Relaxed structures from a DFT study of an adlayer of CH on Si-terminated tetragonal MoSi2(112)

They can include metastable forms and reference structures, such as a clean host or a free molecule. Learned potentials proposed many of the starting structures, and made any amorphous part.

A slab (CHMo24Si60), relaxed in rev-vdW-DF2 with the first 48 atoms held:
86
Lattice="12.8556 0 0 -3.222 9.6417 0 0 0 25" pbc="T T F"
Si 3.178 3.18 6
Si 9.606 3.18 6
Si -0.039 6.394 6
Si 6.389 6.394 6
Si 3.172 9.608 6
Si 9.6 9.608 6
Si 5.609 2.397 6.673
Si 12.036 2.397 6.673
Si 2.392 5.611 6.673
Si 8.82 5.611 6.673
Si -0.825 8.825 6.673
Si 5.603 8.825 6.673
Mo 1.581 1.583 7.321
Mo 8.009 1.583 7.321
Mo 4.793 4.797 7.321
Mo 11.22 4.797 7.321
Mo 1.576 8.011 7.321
Mo 8.004 8.011 7.321
Si 3.982 0.769 7.968
Si 10.41 0.769 7.968
Si 0.765 3.983 7.968
Si 7.193 3.983 7.968
Si 3.977 7.197 7.968
Si 10.404 7.197 7.968
Si 3.196 3.199 8.641
Si 9.624 3.199 8.641
Si -0.02 6.413 8.641
Si 6.407 6.413 8.641
Si 3.191 9.627 8.641
Si 9.619 9.627 8.641
Mo 5.597 2.385 9.289
Mo 12.024 2.385 9.289
Mo 2.38 5.599 9.289
Mo 8.808 5.599 9.289
Mo -0.836 8.813 9.289
Mo 5.591 8.813 9.289
Si 1.57 1.571 9.937
Si 7.997 1.571 9.937
Si 4.781 4.785 9.937
Si 11.209 4.785 9.937
Si 1.564 7.999 9.937
Si 7.992 7.999 9.937
Si 4 0.787 10.609
Si 10.428 0.787 10.609
Si 0.784 4.001 10.609
Si 7.212 4.001 10.609
Si 3.995 7.215 10.609
Si 10.423 7.215 10.609
Mo 3.183 3.189 11.266
Mo 9.609 3.191 11.258
Mo -0.023 6.402 11.28
Mo 6.4 6.409 11.267
Mo 3.179 9.615 11.257
Mo 9.627 9.627 11.321
Si 5.611 2.402 11.846
Si 8.827 5.605 11.843
Si 12.032 2.406 11.86
Si 2.396 5.602 11.852
Si -0.828 8.821 11.917
Si 5.606 8.822 11.855
Si 1.605 8.011 12.633
Si 1.611 1.62 12.661
Si 7.979 1.585 12.723
Si 4.786 4.797 12.729
Si 11.201 4.816 12.7
Si 7.976 8.011 12.714
Mo 4.03 0.804 13.162
Mo 10.422 0.822 13.164
Mo 0.794 4.022 13.173
Mo 7.225 4.018 13.17
Mo -2.41 7.217 13.187
Mo 4.01 7.24 13.177
Si 9.558 3.236 13.848
Si 12.675 0.072 13.875
Si 3.172 3.186 13.865
Si -0.024 6.405 13.887
Si 6.351 6.444 13.871
Si 3.129 9.626 13.858
Si 5.589 2.503 14.329
Si 2.44 5.655 14.336
Si 8.698 5.8 14.314
Si 5.488 9.057 14.349
Si 11.859 2.685 14.351
Si -0.566 8.746 14.44
C -2.337 8.717 14.957
H -2.68 8.445 15.96

A slab (CHMo24Si60), relaxed in rev-vdW-DF2 with the first 48 atoms held:
86
Lattice="12.8556 0 0 -3.222 9.6417 0 0 0 25" pbc="T T F"
Si 3.178 3.18 6
Si 9.606 3.18 6
Si -0.039 6.394 6
Si 6.389 6.394 6
Si 3.172 9.608 6
Si 9.6 9.608 6
Si 5.609 2.397 6.673
Si 12.036 2.397 6.673
Si 2.392 5.611 6.673
Si 8.82 5.611 6.673
Si -0.825 8.825 6.673
Si 5.603 8.825 6.673
Mo 1.581 1.583 7.321
Mo 8.009 1.583 7.321
Mo 4.793 4.797 7.321
Mo 11.22 4.797 7.321
Mo 1.576 8.011 7.321
Mo 8.004 8.011 7.321
Si 3.982 0.769 7.968
Si 10.41 0.769 7.968
Si 0.765 3.983 7.968
Si 7.193 3.983 7.968
Si 3.977 7.197 7.968
Si 10.404 7.197 7.968
Si 3.196 3.199 8.641
Si 9.624 3.199 8.641
Si -0.02 6.413 8.641
Si 6.407 6.413 8.641
Si 3.191 9.627 8.641
Si 9.619 9.627 8.641
Mo 5.597 2.385 9.289
Mo 12.024 2.385 9.289
Mo 2.38 5.599 9.289
Mo 8.808 5.599 9.289
Mo -0.836 8.813 9.289
Mo 5.591 8.813 9.289
Si 1.57 1.571 9.937
Si 7.997 1.571 9.937
Si 4.781 4.785 9.937
Si 11.209 4.785 9.937
Si 1.564 7.999 9.937
Si 7.992 7.999 9.937
Si 4 0.787 10.609
Si 10.428 0.787 10.609
Si 0.784 4.001 10.609
Si 7.212 4.001 10.609
Si 3.995 7.215 10.609
Si 10.423 7.215 10.609
Mo 9.606 9.612 11.24
Mo 3.2 3.189 11.271
Mo 9.616 3.179 11.271
Mo -0.033 6.412 11.262
Mo 6.405 6.399 11.261
Mo 3.184 9.615 11.276
Si 2.337 5.641 11.847
Si 8.831 5.613 11.846
Si 5.564 2.398 11.874
Si 12.029 2.405 11.881
Si -0.824 8.837 11.858
Si 5.611 8.83 11.86
Si 1.601 1.562 12.579
Si 4.908 4.783 12.591
Si 8.035 1.559 12.714
Si 11.247 4.753 12.744
Si 1.595 7.992 12.723
Si 8.018 7.983 12.729
Mo 0.797 4.023 13.139
Mo 3.994 0.822 13.217
Mo 10.468 0.805 13.201
Mo 7.25 4.016 13.179
Mo -2.4 7.217 13.16
Mo 4.04 7.226 13.162
Si -3.171 9.492 13.802
Si 9.662 3.117 13.884
Si 0.018 6.283 13.889
Si 6.451 6.344 13.864
Si 3.203 9.504 13.883
Si 2.979 5.116 14.126
Si 5.95 2.204 14.3
Si 9.116 5.455 14.31
Si -0.459 8.588 14.321
Si 5.856 8.697 14.322
Si -0.308 2.08 14.403
Si 2.722 2.757 14.513
C 1.015 2.983 15.292
H 0.874 3.668 16.135

A slab (C4H4Mo24Si60), relaxed in rev-vdW-DF2 with the first 48 atoms held:
92
Lattice="12.8556 0 0 -3.222 9.6417 0 0 0 25" pbc="T T F"
Si 3.178 3.18 6
Si 9.606 3.18 6
Si -0.039 6.394 6
Si 6.389 6.394 6
Si 3.172 9.608 6
Si 9.6 9.608 6
Si 5.609 2.397 6.673
Si 12.036 2.397 6.673
Si 2.392 5.611 6.673
Si 8.82 5.611 6.673
Si -0.825 8.825 6.673
Si 5.603 8.825 6.673
Mo 1.581 1.583 7.321
Mo 8.009 1.583 7.321
Mo 4.793 4.797 7.321
Mo 11.22 4.797 7.321
Mo 1.576 8.011 7.321
Mo 8.004 8.011 7.321
Si 3.982 0.769 7.968
Si 10.41 0.769 7.968
Si 0.765 3.983 7.968
Si 7.193 3.983 7.968
Si 3.977 7.197 7.968
Si 10.404 7.197 7.968
Si 3.196 3.199 8.641
Si 9.624 3.199 8.641
Si -0.02 6.413 8.641
Si 6.407 6.413 8.641
Si 3.191 9.627 8.641
Si 9.619 9.627 8.641
Mo 5.597 2.385 9.289
Mo 12.024 2.385 9.289
Mo 2.38 5.599 9.289
Mo 8.808 5.599 9.289
Mo -0.836 8.813 9.289
Mo 5.591 8.813 9.289
Si 1.57 1.571 9.937
Si 7.997 1.571 9.937
Si 4.781 4.785 9.937
Si 11.209 4.785 9.937
Si 1.564 7.999 9.937
Si 7.992 7.999 9.937
Si 4 0.787 10.609
Si 10.428 0.787 10.609
Si 0.784 4.001 10.609
Si 7.212 4.001 10.609
Si 3.995 7.215 10.609
Si 10.423 7.215 10.609
Mo 3.193 3.2 11.276
Mo 9.623 3.187 11.327
Mo -0.013 6.415 11.319
Mo 6.41 6.405 11.303
Mo 3.191 9.628 11.319
Mo 9.612 9.619 11.261
Si 5.62 2.389 11.853
Si 12.031 2.379 11.924
Si 2.384 5.606 11.921
Si 8.812 5.607 11.925
Si -0.827 8.837 11.857
Si 5.598 8.827 11.891
Si 1.582 1.612 12.591
Si 4.791 4.822 12.601
Si 11.24 4.795 12.636
Si 1.569 8.025 12.645
Si 8.036 8.039 12.579
Si 8.038 1.622 12.665
Mo 10.419 7.268 13.142
Mo 10.471 0.735 13.182
Mo 3.971 0.829 13.165
Mo 0.795 3.989 13.184
Mo 7.211 3.997 13.201
Mo 3.995 7.23 13.184
Si 6.188 0.078 13.863
Si 3.11 3.195 13.909
Si -0.194 6.476 13.888
Si 6.259 6.492 13.854
Si 9.604 9.617 13.876
Si 9.542 3.323 13.962
Si 5.417 2.646 14.333
Si -0.94 9.014 14.349
Si 5.707 8.878 14.406
Si -0.595 2.284 14.479
Si 2.591 5.552 14.459
Si 9.063 5.616 14.485
C 10.498 2.154 14.983
C 0.832 5.461 14.991
C 7.3 5.529 14.972
C 3.989 8.763 14.995
H 10.14 1.834 15.966
H 0.476 5.19 15.989
H 6.944 5.272 15.974
H 3.663 8.518 16.009

A slab (C4H4Mo24Si60), relaxed in rev-vdW-DF2 with the first 48 atoms held:
92
Lattice="12.8556 0 0 -3.222 9.6417 0 0 0 25" pbc="T T F"
Si 3.178 3.18 6
Si 9.606 3.18 6
Si -0.039 6.394 6
Si 6.389 6.394 6
Si 3.172 9.608 6
Si 9.6 9.608 6
Si 5.609 2.397 6.673
Si 12.036 2.397 6.673
Si 2.392 5.611 6.673
Si 8.82 5.611 6.673
Si -0.825 8.825 6.673
Si 5.603 8.825 6.673
Mo 1.581 1.583 7.321
Mo 8.009 1.583 7.321
Mo 4.793 4.797 7.321
Mo 11.22 4.797 7.321
Mo 1.576 8.011 7.321
Mo 8.004 8.011 7.321
Si 3.982 0.769 7.968
Si 10.41 0.769 7.968
Si 0.765 3.983 7.968
Si 7.193 3.983 7.968
Si 3.977 7.197 7.968
Si 10.404 7.197 7.968
Si 3.196 3.199 8.641
Si 9.624 3.199 8.641
Si -0.02 6.413 8.641
Si 6.407 6.413 8.641
Si 3.191 9.627 8.641
Si 9.619 9.627 8.641
Mo 5.597 2.385 9.289
Mo 12.024 2.385 9.289
Mo 2.38 5.599 9.289
Mo 8.808 5.599 9.289
Mo -0.836 8.813 9.289
Mo 5.591 8.813 9.289
Si 1.57 1.571 9.937
Si 7.997 1.571 9.937
Si 4.781 4.785 9.937
Si 11.209 4.785 9.937
Si 1.564 7.999 9.937
Si 7.992 7.999 9.937
Si 4 0.787 10.609
Si 10.428 0.787 10.609
Si 0.784 4.001 10.609
Si 7.212 4.001 10.609
Si 3.995 7.215 10.609
Si 10.423 7.215 10.609
Mo 3.199 3.184 11.329
Mo 9.624 3.2 11.281
Mo -0.014 6.409 11.299
Mo 6.411 6.414 11.313
Mo 3.183 9.617 11.264
Mo 9.604 9.63 11.312
Si -0.815 8.833 11.839
Si 5.61 2.374 11.921
Si 12.032 2.381 11.92
Si 2.39 5.612 11.919
Si 8.801 5.613 11.915
Si 5.598 8.835 11.851
Si 8.036 1.606 12.598
Si 4.816 4.79 12.631
Si 11.226 4.816 12.559
Si 1.599 8.04 12.616
Si 8.008 8.041 12.645
Si 1.574 1.609 12.692
Mo 3.993 7.258 13.149
Mo 4.038 0.744 13.184
Mo 10.399 0.812 13.198
Mo 0.774 4.011 13.182
Mo 7.235 3.983 13.183
Mo 10.417 7.231 13.151
Si -0.196 6.469 13.841
Si 9.592 3.192 13.925
Si 6.245 6.479 13.87
Si 9.669 9.508 13.915
Si 3.166 9.619 13.874
Si 3.072 3.293 13.962
Si -0.843 8.915 14.31
Si 5.473 8.991 14.335
Si 9.033 5.545 14.438
Si 5.848 2.297 14.476
Si 11.924 2.636 14.467
Si 2.588 5.607 14.452
C 11.84 0.879 14.994
C 4.087 2.174 14.984
C 0.832 5.524 14.981
C 7.274 5.478 14.975
H 11.481 0.52 15.962
H 3.74 1.816 15.957
H 6.924 5.222 15.979
H 0.488 5.3 15.995

A slab (C4H4Mo24Si60), relaxed in rev-vdW-DF2 with the first 48 atoms held:
92
Lattice="12.8556 0 0 -3.222 9.6417 0 0 0 25" pbc="T T F"
Si 3.178 3.18 6
Si 9.606 3.18 6
Si -0.039 6.394 6
Si 6.389 6.394 6
Si 3.172 9.608 6
Si 9.6 9.608 6
Si 5.609 2.397 6.673
Si 12.036 2.397 6.673
Si 2.392 5.611 6.673
Si 8.82 5.611 6.673
Si -0.825 8.825 6.673
Si 5.603 8.825 6.673
Mo 1.581 1.583 7.321
Mo 8.009 1.583 7.321
Mo 4.793 4.797 7.321
Mo 11.22 4.797 7.321
Mo 1.576 8.011 7.321
Mo 8.004 8.011 7.321
Si 3.982 0.769 7.968
Si 10.41 0.769 7.968
Si 0.765 3.983 7.968
Si 7.193 3.983 7.968
Si 3.977 7.197 7.968
Si 10.404 7.197 7.968
Si 3.196 3.199 8.641
Si 9.624 3.199 8.641
Si -0.02 6.413 8.641
Si 6.407 6.413 8.641
Si 3.191 9.627 8.641
Si 9.619 9.627 8.641
Mo 5.597 2.385 9.289
Mo 12.024 2.385 9.289
Mo 2.38 5.599 9.289
Mo 8.808 5.599 9.289
Mo -0.836 8.813 9.289
Mo 5.591 8.813 9.289
Si 1.57 1.571 9.937
Si 7.997 1.571 9.937
Si 4.781 4.785 9.937
Si 11.209 4.785 9.937
Si 1.564 7.999 9.937
Si 7.992 7.999 9.937
Si 4 0.787 10.609
Si 10.428 0.787 10.609
Si 0.784 4.001 10.609
Si 7.212 4.001 10.609
Si 3.995 7.215 10.609
Si 10.423 7.215 10.609
Mo 3.202 3.194 11.316
Mo 9.629 3.194 11.316
Mo -0.02 6.41 11.308
Mo 6.408 6.411 11.308
Mo 3.185 9.623 11.273
Mo 9.613 9.623 11.273
Si -0.819 8.828 11.844
Si 5.609 8.828 11.844
Si 5.604 2.377 11.928
Si 12.033 2.375 11.927
Si 2.377 5.618 11.919
Si 8.805 5.618 11.919
Si 1.604 1.609 12.615
Si 8.032 1.609 12.614
Si 4.798 4.793 12.621
Si 11.226 4.794 12.622
Si 1.587 8.053 12.623
Si 8.014 8.053 12.622
Mo 3.983 7.264 13.14
Mo 10.411 7.264 13.14
Mo 4.016 0.757 13.193
Mo 10.444 0.757 13.193
Mo 0.783 3.998 13.179
Mo 7.211 3.998 13.18
Si -0.227 6.465 13.851
Si 6.2 6.465 13.85
Si 3.14 9.618 13.894
Si 9.568 9.617 13.895
Si 3.08 3.308 13.954
Si 9.509 3.308 13.953
Si -0.97 9 14.312
Si 5.457 9.001 14.312
Si 9.006 5.626 14.449
Si -0.58 2.304 14.494
Si 5.848 2.305 14.494
Si 2.579 5.626 14.45
C 4.085 2.194 14.99
C 10.513 2.195 14.991
C 0.824 5.534 14.978
C 7.251 5.535 14.978
H 3.724 1.845 15.962
H 10.151 1.847 15.962
H 0.486 5.287 15.989
H 6.915 5.289 15.99

A slab (C4H4Mo24Si60), relaxed in rev-vdW-DF2 with the first 48 atoms held:
92
Lattice="12.8556 0 0 -3.222 9.6417 0 0 0 25" pbc="T T F"
Si 3.178 3.18 6
Si 9.606 3.18 6
Si -0.039 6.394 6
Si 6.389 6.394 6
Si 3.172 9.608 6
Si 9.6 9.608 6
Si 5.609 2.397 6.673
Si 12.036 2.397 6.673
Si 2.392 5.611 6.673
Si 8.82 5.611 6.673
Si -0.825 8.825 6.673
Si 5.603 8.825 6.673
Mo 1.581 1.583 7.321
Mo 8.009 1.583 7.321
Mo 4.793 4.797 7.321
Mo 11.22 4.797 7.321
Mo 1.576 8.011 7.321
Mo 8.004 8.011 7.321
Si 3.982 0.769 7.968
Si 10.41 0.769 7.968
Si 0.765 3.983 7.968
Si 7.193 3.983 7.968
Si 3.977 7.197 7.968
Si 10.404 7.197 7.968
Si 3.196 3.199 8.641
Si 9.624 3.199 8.641
Si -0.02 6.413 8.641
Si 6.407 6.413 8.641
Si 3.191 9.627 8.641
Si 9.619 9.627 8.641
Mo 5.597 2.385 9.289
Mo 12.024 2.385 9.289
Mo 2.38 5.599 9.289
Mo 8.808 5.599 9.289
Mo -0.836 8.813 9.289
Mo 5.591 8.813 9.289
Si 1.57 1.571 9.937
Si 7.997 1.571 9.937
Si 4.781 4.785 9.937
Si 11.209 4.785 9.937
Si 1.564 7.999 9.937
Si 7.992 7.999 9.937
Si 4 0.787 10.609
Si 10.428 0.787 10.609
Si 0.784 4.001 10.609
Si 7.212 4.001 10.609
Si 3.995 7.215 10.609
Si 10.423 7.215 10.609
Mo 3.192 3.194 11.275
Mo 9.623 3.191 11.278
Mo -0.009 6.408 11.304
Mo 6.41 6.41 11.314
Mo 3.186 9.626 11.314
Mo 9.606 9.63 11.312
Si 5.617 2.389 11.85
Si 12.039 2.389 11.912
Si 2.401 5.6 11.92
Si 8.806 5.593 11.92
Si -0.83 8.837 11.853
Si 5.587 8.838 11.921
Si 1.573 1.623 12.636
Si 8.048 1.619 12.633
Si -1.605 4.81 12.566
Si 4.819 4.825 12.621
Si 8.019 8.012 12.629
Si 1.564 7.999 12.668
Mo 10.429 7.196 13.148
Mo 3.967 0.831 13.15
Mo 10.43 0.822 13.167
Mo 0.802 4 13.176
Mo 7.238 3.965 13.194
Mo 3.996 7.218 13.186
Si 6.206 0.077 13.855
Si 3.128 3.2 13.891
Si 9.626 3.182 13.905
Si -0.146 6.483 13.913
Si 6.306 6.539 13.94
Si 9.678 9.453 13.89
Si 5.435 2.625 14.328
Si -0.733 8.829 14.34
Si 11.957 2.6 14.424
Si 5.767 8.846 14.447
Si 2.596 5.538 14.472
Si 9.069 5.509 14.476
C 11.888 0.85 14.98
C 0.841 5.413 15.003
C 7.302 5.42 14.973
C 4.014 8.754 14.979
H 11.614 0.514 15.984
H 0.481 5.115 15.991
H 6.951 5.095 15.956
H 3.671 8.5 15.986

A slab (C6H6Mo24Si60), relaxed in rev-vdW-DF2 with the first 48 atoms held:
96
Lattice="12.8556 0 0 -3.222 9.6417 0 0 0 25" pbc="T T F"
Si 3.178 3.18 6
Si 9.606 3.18 6
Si -0.039 6.394 6
Si 6.389 6.394 6
Si 3.172 9.608 6
Si 9.6 9.608 6
Si 5.609 2.397 6.673
Si 12.036 2.397 6.673
Si 2.392 5.611 6.673
Si 8.82 5.611 6.673
Si -0.825 8.825 6.673
Si 5.603 8.825 6.673
Mo 1.581 1.583 7.321
Mo 8.009 1.583 7.321
Mo 4.793 4.797 7.321
Mo 11.22 4.797 7.321
Mo 1.576 8.011 7.321
Mo 8.004 8.011 7.321
Si 3.982 0.769 7.968
Si 10.41 0.769 7.968
Si 0.765 3.983 7.968
Si 7.193 3.983 7.968
Si 3.977 7.197 7.968
Si 10.404 7.197 7.968
Si 3.196 3.199 8.641
Si 9.624 3.199 8.641
Si -0.02 6.413 8.641
Si 6.407 6.413 8.641
Si 3.191 9.627 8.641
Si 9.619 9.627 8.641
Mo 5.597 2.385 9.289
Mo 12.024 2.385 9.289
Mo 2.38 5.599 9.289
Mo 8.808 5.599 9.289
Mo -0.836 8.813 9.289
Mo 5.591 8.813 9.289
Si 1.57 1.571 9.937
Si 7.997 1.571 9.937
Si 4.781 4.785 9.937
Si 11.209 4.785 9.937
Si 1.564 7.999 9.937
Si 7.992 7.999 9.937
Si 4 0.787 10.609
Si 10.428 0.787 10.609
Si 0.784 4.001 10.609
Si 7.212 4.001 10.609
Si 3.995 7.215 10.609
Si 10.423 7.215 10.609
Mo 0.003 0.001 11.302
Mo 3.183 3.174 11.302
Mo 9.611 3.21 11.316
Mo -0.026 6.4 11.326
Mo 6.402 6.412 11.281
Mo 3.198 9.617 11.312
Si -0.805 2.407 11.829
Si 5.609 2.372 11.922
Si 2.374 5.606 11.91
Si -0.814 8.827 11.903
Si 8.783 5.619 11.959
Si 5.602 8.802 11.961
Si 4.786 4.756 12.507
Si 8.03 8.062 12.477
Si 1.61 1.606 12.648
Si 8.051 1.59 12.624
Si 1.617 8.037 12.628
Si 11.175 4.842 12.665
Mo 4.043 0.755 13.195
Mo 10.434 0.815 13.173
Mo 0.784 3.988 13.205
Mo 7.175 4.005 13.16
Mo 4.012 7.18 13.16
Mo 10.39 7.253 13.183
Si 12.633 0.038 13.842
Si 6.453 0.012 13.931
Si 9.57 3.155 13.939
Si 3.086 3.311 13.896
Si 6.123 6.117 13.934
Si -0.222 6.488 13.906
Si 11.927 2.561 14.274
Si -0.688 8.851 14.423
Si 5.78 2.328 14.465
Si 2.556 5.634 14.463
Si 8.673 6.114 14.635
Si 6.155 8.695 14.652
C 4.033 2.222 14.991
C 8.597 4.297 15.014
C 0.818 5.485 14.997
C 4.337 8.625 14.997
C -2.416 8.771 15.003
C 7.094 7.085 15.236
H 3.667 1.949 15.985
H 8.241 3.913 15.978
H 0.481 5.169 15.988
H 3.926 8.312 15.965
H -2.757 8.551 16.018
H 6.712 6.717 16.209

A slab (C6H6Mo24Si60), relaxed in rev-vdW-DF2 with the first 48 atoms held:
96
Lattice="12.8556 0 0 -3.222 9.6417 0 0 0 25" pbc="T T F"
Si 3.178 3.18 6
Si 9.606 3.18 6
Si -0.039 6.394 6
Si 6.389 6.394 6
Si 3.172 9.608 6
Si 9.6 9.608 6
Si 5.609 2.397 6.673
Si 12.036 2.397 6.673
Si 2.392 5.611 6.673
Si 8.82 5.611 6.673
Si -0.825 8.825 6.673
Si 5.603 8.825 6.673
Mo 1.581 1.583 7.321
Mo 8.009 1.583 7.321
Mo 4.793 4.797 7.321
Mo 11.22 4.797 7.321
Mo 1.576 8.011 7.321
Mo 8.004 8.011 7.321
Si 3.982 0.769 7.968
Si 10.41 0.769 7.968
Si 0.765 3.983 7.968
Si 7.193 3.983 7.968
Si 3.977 7.197 7.968
Si 10.404 7.197 7.968
Si 3.196 3.199 8.641
Si 9.624 3.199 8.641
Si -0.02 6.413 8.641
Si 6.407 6.413 8.641
Si 3.191 9.627 8.641
Si 9.619 9.627 8.641
Mo 5.597 2.385 9.289
Mo 12.024 2.385 9.289
Mo 2.38 5.599 9.289
Mo 8.808 5.599 9.289
Mo -0.836 8.813 9.289
Mo 5.591 8.813 9.289
Si 1.57 1.571 9.937
Si 7.997 1.571 9.937
Si 4.781 4.785 9.937
Si 11.209 4.785 9.937
Si 1.564 7.999 9.937
Si 7.992 7.999 9.937
Si 4 0.787 10.609
Si 10.428 0.787 10.609
Si 0.784 4.001 10.609
Si 7.212 4.001 10.609
Si 3.995 7.215 10.609
Si 10.423 7.215 10.609
Mo 3.189 3.184 11.33
Mo 9.624 3.201 11.279
Mo 0.002 6.417 11.282
Mo 6.416 6.41 11.313
Mo 3.177 9.606 11.26
Mo 12.824 0.007 11.375
Si 5.59 2.383 11.93
Si 12.006 2.411 11.94
Si 2.4 5.617 11.905
Si -0.834 8.837 11.887
Si 5.626 8.808 11.851
Si 8.817 5.593 11.965
Si 7.981 1.561 12.505
Si -1.607 4.864 12.484
Si 4.819 4.801 12.639
Si 1.615 8.04 12.591
Si 1.557 1.641 12.696
Si 8.056 8.038 12.689
Mo -2.399 7.186 13.135
Mo 4.026 0.739 13.193
Mo 10.341 0.802 13.19
Mo 7.209 3.977 13.155
Mo 0.769 4.061 13.188
Mo 4.023 7.242 13.165
Si -0.159 6.499 13.825
Si 9.328 2.973 13.925
Si 3.051 3.242 13.949
Si 6.32 6.425 13.877
Si 3.151 9.605 13.88
Si 12.68 0.261 14.074
Si 5.483 8.974 14.321
Si 2.608 5.605 14.423
Si -0.782 8.864 14.382
Si 5.847 2.292 14.476
Si 9.24 5.549 14.587
Si -0.991 3.226 14.724
C -2.494 8.606 14.948
C 4.09 2.159 14.998
C 7.434 5.488 14.988
C 0.873 5.576 14.989
C 11.716 1.448 15.053
C 10.223 4.033 15.249
H 11.284 1.056 15.984
H 3.731 1.841 15.981
H 7.039 5.19 15.966
H 0.539 5.417 16.018
H -2.751 8.345 15.979
H 9.832 3.614 16.198

A slab (C6H6Mo24Si60), relaxed in rev-vdW-DF2 with the first 48 atoms held:
96
Lattice="12.8556 0 0 -3.222 9.6417 0 0 0 25" pbc="T T F"
Si 3.178 3.18 6
Si 9.606 3.18 6
Si -0.039 6.394 6
Si 6.389 6.394 6
Si 3.172 9.608 6
Si 9.6 9.608 6
Si 5.609 2.397 6.673
Si 12.036 2.397 6.673
Si 2.392 5.611 6.673
Si 8.82 5.611 6.673
Si -0.825 8.825 6.673
Si 5.603 8.825 6.673
Mo 1.581 1.583 7.321
Mo 8.009 1.583 7.321
Mo 4.793 4.797 7.321
Mo 11.22 4.797 7.321
Mo 1.576 8.011 7.321
Mo 8.004 8.011 7.321
Si 3.982 0.769 7.968
Si 10.41 0.769 7.968
Si 0.765 3.983 7.968
Si 7.193 3.983 7.968
Si 3.977 7.197 7.968
Si 10.404 7.197 7.968
Si 3.196 3.199 8.641
Si 9.624 3.199 8.641
Si -0.02 6.413 8.641
Si 6.407 6.413 8.641
Si 3.191 9.627 8.641
Si 9.619 9.627 8.641
Mo 5.597 2.385 9.289
Mo 12.024 2.385 9.289
Mo 2.38 5.599 9.289
Mo 8.808 5.599 9.289
Mo -0.836 8.813 9.289
Mo 5.591 8.813 9.289
Si 1.57 1.571 9.937
Si 7.997 1.571 9.937
Si 4.781 4.785 9.937
Si 11.209 4.785 9.937
Si 1.564 7.999 9.937
Si 7.992 7.999 9.937
Si 4 0.787 10.609
Si 10.428 0.787 10.609
Si 0.784 4.001 10.609
Si 7.212 4.001 10.609
Si 3.995 7.215 10.609
Si 10.423 7.215 10.609
Mo 3.201 3.197 11.303
Mo 9.629 3.198 11.303
Mo -0.015 6.411 11.303
Mo 6.412 6.411 11.303
Mo 3.196 9.625 11.303
Mo 9.623 9.625 11.303
Si 5.606 2.397 11.912
Si 12.034 2.397 11.912
Si 2.389 5.611 11.912
Si 8.817 5.611 11.912
Si -0.827 8.825 11.912
Si 5.601 8.825 11.912
Si 1.603 1.61 12.606
Si 8.03 1.609 12.606
Si 4.814 4.823 12.607
Si 11.241 4.823 12.605
Si 1.597 8.037 12.605
Si 8.025 8.037 12.606
Mo 4.004 0.788 13.177
Mo 10.432 0.788 13.177
Mo 0.787 4.002 13.177
Mo 7.215 4.002 13.177
Mo 3.998 7.216 13.177
Mo 10.426 7.216 13.177
Si 6.289 0.084 13.88
Si 12.717 0.084 13.881
Si 3.073 3.3 13.881
Si 9.499 3.297 13.881
Si -0.145 6.511 13.881
Si 6.284 6.513 13.881
Si -0.652 2.399 14.464
Si 5.775 2.399 14.464
Si 2.56 5.613 14.464
Si 8.988 5.612 14.464
Si -0.657 8.826 14.463
Si 5.771 8.827 14.465
C 4.038 2.25 14.995
C 10.466 2.25 14.996
C 0.822 5.464 14.996
C 7.25 5.464 14.995
C -2.395 8.678 14.995
C 4.033 8.679 14.996
H 3.677 1.99 15.994
H 10.106 1.989 15.995
H 0.462 5.204 15.995
H 6.889 5.204 15.994
H -2.754 8.419 15.995
H 3.672 8.418 15.994

A slab (C6H6Mo24Si60), relaxed in rev-vdW-DF2 with the first 48 atoms held:
96
Lattice="12.8556 0 0 -3.222 9.6417 0 0 0 25" pbc="T T F"
Si 3.178 3.18 6
Si 9.606 3.18 6
Si -0.039 6.394 6
Si 6.389 6.394 6
Si 3.172 9.608 6
Si 9.6 9.608 6
Si 5.609 2.397 6.673
Si 12.036 2.397 6.673
Si 2.392 5.611 6.673
Si 8.82 5.611 6.673
Si -0.825 8.825 6.673
Si 5.603 8.825 6.673
Mo 1.581 1.583 7.321
Mo 8.009 1.583 7.321
Mo 4.793 4.797 7.321
Mo 11.22 4.797 7.321
Mo 1.576 8.011 7.321
Mo 8.004 8.011 7.321
Si 3.982 0.769 7.968
Si 10.41 0.769 7.968
Si 0.765 3.983 7.968
Si 7.193 3.983 7.968
Si 3.977 7.197 7.968
Si 10.404 7.197 7.968
Si 3.196 3.199 8.641
Si 9.624 3.199 8.641
Si -0.02 6.413 8.641
Si 6.407 6.413 8.641
Si 3.191 9.627 8.641
Si 9.619 9.627 8.641
Mo 5.597 2.385 9.289
Mo 12.024 2.385 9.289
Mo 2.38 5.599 9.289
Mo 8.808 5.599 9.289
Mo -0.836 8.813 9.289
Mo 5.591 8.813 9.289
Si 1.57 1.571 9.937
Si 7.997 1.571 9.937
Si 4.781 4.785 9.937
Si 11.209 4.785 9.937
Si 1.564 7.999 9.937
Si 7.992 7.999 9.937
Si 4 0.787 10.609
Si 10.428 0.787 10.609
Si 0.784 4.001 10.609
Si 7.212 4.001 10.609
Si 3.995 7.215 10.609
Si 10.423 7.215 10.609
Mo 3.183 3.196 11.285
Mo 9.614 3.196 11.284
Mo 0.008 6.418 11.291
Mo 6.42 6.406 11.313
Mo 3.187 9.615 11.31
Mo 9.6 9.637 11.367
Si 5.601 2.397 11.843
Si 12.001 2.416 11.938
Si 2.404 5.607 11.921
Si -0.841 8.841 11.906
Si 5.614 8.8 11.908
Si 8.827 5.576 11.952
Si 7.989 1.576 12.522
Si -1.591 4.859 12.49
Si 4.809 4.831 12.609
Si 1.589 8.001 12.608
Si 1.552 1.644 12.663
Si 8.081 8.016 12.654
Mo -2.38 7.16 13.136
Mo 3.981 0.823 13.156
Mo 10.375 0.789 13.177
Mo 0.775 4.039 13.172
Mo 7.198 3.973 13.185
Mo 4.032 7.205 13.2
Si 6.166 0.007 13.863
Si 9.329 2.932 13.947
Si 3.076 3.159 13.921
Si 6.369 6.437 13.892
Si -0.099 6.515 13.901
Si 12.744 0.234 14.053
Si 5.423 2.61 14.294
Si -0.697 8.817 14.422
Si 5.707 8.864 14.412
Si 2.639 5.491 14.465
Si 9.316 5.537 14.616
Si -0.979 3.178 14.688
C -2.438 8.584 14.943
C 11.764 1.404 15.039
C 0.883 5.441 15.006
C 7.51 5.489 14.981
C 3.994 8.747 15.012
C 10.25 3.99 15.255
H 7.106 5.168 15.95
H 11.361 1.015 15.983
H 0.53 5.226 16.019
H -2.718 8.33 15.97
H 3.668 8.518 16.029
H 9.887 3.588 16.222
